Relaxed crystal structures

Cd3(BO3)2 (Pnnm), no spin, relaxed in r2SCAN:
{"group": "Pnnm", "cell": {"a": 5.993, "b": 4.79, "c": 9.033}, "sites": [["Cd", "2a", 0, 0, 0], ["Cd", "4f", 0, 0.5, 0.3114], ["B", "4g", 0.2594, 0.5345, 0], ["O", "4g", 0.3196, 0.2577, 0], ["O", "8h", 0.2179, 0.6794, 0.1308]]}

Cd2SiO4 (Fddd), no spin, relaxed in r2SCAN:
{"group": "Fddd", "origin": 2, "cell": {"a": 6.014, "b": 11.871, "c": 9.815}, "sites": [["Si", "8a", 0.125, 0.125, 0.125], ["Cd", "16g", 0.125, 0.125, 0.4407], ["O", "32h", -0.0306, 0.0512, 0.2291]]}

Hg6Cd30O35Cl (Pm), no spin, relaxed in r2SCAN:
{"group": "Pm", "cell": {"a": 9.547, "b": 10.084, "c": 11.153, "beta": 115.29}, "sites": [["Hg", "1a", 0, 0, 0], ["Hg", "1a", 0.6873, 0, 0.3332], ["Hg", "1a", 0.3543, 0, 0.6662], ["Hg", "1b", 0.3547, 0.5, 0.1656], ["Hg", "1b", 0.0194, 0.5, 0.495], ["Hg", "1b", 0.6899, 0.5, 0.8355], ["Cd", "1a", 0.1897, 0, 0.3326], ["Cd", "1a", 0.8565, 0, 0.6669], ["Cd", "1a", 0.539, 0, -0.0002], ["Cd", "1b", 0.8542, 0.5, 0.1643], ["Cd", "1b", 0.5239, 0.5, 0.5038], ["Cd", "1b", 0.1887, 0.5, 0.8331], ["Cd", "2c", 0.0229, 0.3327, -0.0003], ["Cd", "2c", 0.6911, 0.3348, 0.3351], ["Cd", "2c", 0.3562, 0.3348, 0.6651], ["Cd", "2c", 0.3634, 0.1837, 0.1835], ["Cd", "2c", 0.0202, 0.1656, 0.4963], ["Cd", "2c", 0.6873, 0.1701, 0.8307], ["Cd", "2c", 0.8564, 0.1683, 0.169], ["Cd", "2c", 0.5238, 0.1642, 0.5035], ["Cd", "2c", 0.1797, 0.1809, 0.8162], ["Cd", "2c", 0.1878, 0.3362, 0.335], ["Cd", "2c", 0.8529, 0.3362, 0.6652], ["Cd", "2c", 0.521, 0.3343, -0.0003], ["Cl", "1a", 0.2745, 0, 0.001], ["O", "1a", 0.946, 0, 0.3297], ["O", "1a", 0.6159, 0, 0.6695], ["O", "1a", 0.0975, 0, 0.6667], ["O", "1a", 0.7657, 0, 0.0002], ["O", "1a", 0.4315, 0, 0.3345], ["O", "1b", 0.2805, 0.5, 0.4998], ["O", "1b", 0.9479, 0.5, 0.833], ["O", "1b", 0.6113, 0.5, 0.1667], ["O", "1b", 0.4296, 0.5, 0.8332], ["O", "1b", 0.0996, 0.5, 0.1669], ["O", "1b", 0.7641, 0.5, 0.501], ["O", "2c", 0.935, 0.3298, 0.3288], ["O", "2c", 0.6035, 0.3293, 0.6658], ["O", "2c", 0.2697, 0.3274, 0.9964], ["O", "2c", 0.1041, 0.3349, 0.6608], ["O", "2c", 0.4459, 0.3337, 0.3443], ["O", "2c", 0.7743, 0.3275, 0.0027], ["O", "2c", 0.2694, 0.1711, 0.4976], ["O", "2c", 0.9384, 0.1717, 0.83], ["O", "2c", 0.6007, 0.1705, 0.1637], ["O", "2c", 0.4392, 0.1701, 0.8361], ["O", "2c", 0.775, 0.1711, 0.5023], ["O", "2c", 0.1106, 0.1721, 0.1699]]}

HgCd5O6 (C2/m), relaxed in r2SCANh:
{"group": "C2/m", "cell": {"a": 5.788, "b": 10.002, "c": 5.786, "beta": 109.72}, "sites": [["Hg", "2a", 0, 0, 0], ["Cd", "2d", 0, 0.5, 0.5], ["Cd", "4g", 0, 0.3334, 0], ["Cd", "4h", 0, 0.1654, 0.5], ["O", "4i", 0.2573, 0, 0.7424], ["O", "8j", 0.2462, 0.3295, 0.7477]]}
